Relaxed crystal structures

Na6ZnBr8 (Fm-3m), relaxed in r2SCAN+rVV10:
{"group": "Fm-3m", "cell": {"a": 11.682}, "sites": [["Na", "24d", 0, 0.25, 0.25], ["Zn", "4a", 0, 0, 0], ["Br", "8c", 0.25, 0.25, 0.25], ["Br", "24e", 0.2275, 0, 0]]}

Zn2GaO2N (Cmc21), relaxed in r2SCAN+rVV10:
{"group": "Cmc2_1", "cell": {"a": 9.577, "b": 5.574, "c": 5.216}, "sites": [["Zn", "8b", 0.1615, 0.1706, 0], ["Ga", "4a", 0, 0.3441, 0.4945], ["O", "8b", 0.1604, 0.1727, 0.6123], ["N", "4a", 0, 0.3431, 0.1333]]}

CuZn2AlSe4 (I-42m), relaxed in r2SCAN+rVV10:
{"group": "I-42m", "cell": {"a": 5.606, "c": 11.145}, "sites": [["Cu", "2a", 0, 0, 0], ["Zn", "4d", 0, 0.5, 0.25], ["Al", "2b", 0, 0, 0.5], ["Se", "8i", 0.249, 0.249, 0.3781]]}

Zn2GaO2N (P63mc), relaxed in r2SCAN+rVV10:
{"group": "P6_3mc", "cell": {"a": 3.197, "c": 15.653}, "sites": [["Ga", "2b", "1/3", "2/3", 0], ["O", "2b", "1/3", "2/3", 0.1237], ["Zn", "2b", "1/3", "2/3", 0.3391], ["N", "2b", "1/3", "2/3", 0.4667], ["Zn", "2b", "1/3", "2/3", 0.669], ["O", "2b", "1/3", "2/3", 0.7922]]}
